Relaxed structures: Fm-3m TiC(100) on P-3m1 Ge2Sb2Te5(0001)

5 cells of TiC(100) on 3 of Ge2Sb2Te5(0001), with [001] along [11-20]; the film is strained by +1.9% and −1.9% in the plane and +0.2% along its normal. The learned potential PET-MAD placed the film on the substrate, for up to three pairs of terminations. DFT then relaxed up to 6 Å on each side of the interface, with the rest of the substrate held and the rest of the film rigid, and the same atoms of each slab alone.

The strained slab of Fm-3m TiC(100) alone (30 C and 30 Ti atoms), relaxed in r2SCAN+rVV10:
60
Lattice="4.2433 0 0 -2.1216 11.0243 0 0 0 24" pbc="T T F"
C 2.125 1.734 6.58
C 0.004 3.939 6.58
C 2.125 6.144 6.58
C 0.004 8.349 6.58
C 2.125 10.553 6.58
Ti 0.004 1.734 6.678
Ti 2.125 3.939 6.678
Ti 0.004 6.144 6.678
Ti 2.125 8.349 6.678
Ti 0.004 10.553 6.678
C 0.004 1.734 8.75
Ti 2.125 1.734 8.781
Ti 0.004 3.939 8.781
C 2.125 3.939 8.75
C 0.004 6.144 8.75
Ti 2.125 6.144 8.781
Ti 0.004 8.349 8.781
C 2.125 8.349 8.75
C 0.004 10.553 8.75
Ti 2.125 10.553 8.781
Ti 0.004 1.734 10.926
C 2.126 1.734 10.911
C 0.004 3.939 10.911
Ti 2.126 3.939 10.926
Ti 0.004 6.144 10.926
C 2.126 6.144 10.911
C 0.004 8.349 10.911
Ti 2.126 8.348 10.926
Ti 0.004 10.553 10.926
C 2.126 10.553 10.911
C 0.004 1.733 13.087
Ti 2.126 1.735 13.079
Ti 0.004 3.94 13.079
C 2.126 3.938 13.087
C 0.004 6.143 13.087
Ti 2.126 6.144 13.079
Ti 0.004 8.349 13.079
C 2.126 8.348 13.087
C 0.004 10.553 13.087
Ti 2.126 10.554 13.079
Ti 0.003 1.735 15.225
C 2.125 1.733 15.242
C 0.003 3.938 15.242
Ti 2.125 3.94 15.225
Ti 0.003 6.144 15.225
C 2.125 6.142 15.242
C 0.003 8.347 15.242
Ti 2.125 8.349 15.225
Ti 0.003 10.554 15.225
C 2.125 10.552 15.242
Ti 2.126 1.733 17.315
Ti 0.004 3.938 17.315
Ti 2.126 6.143 17.315
Ti 0.004 8.347 17.315
Ti 2.126 10.552 17.315
C 0.004 1.734 17.415
C 2.126 3.939 17.415
C 0.004 6.144 17.415
C 2.126 8.348 17.415
C 0.004 10.553 17.415
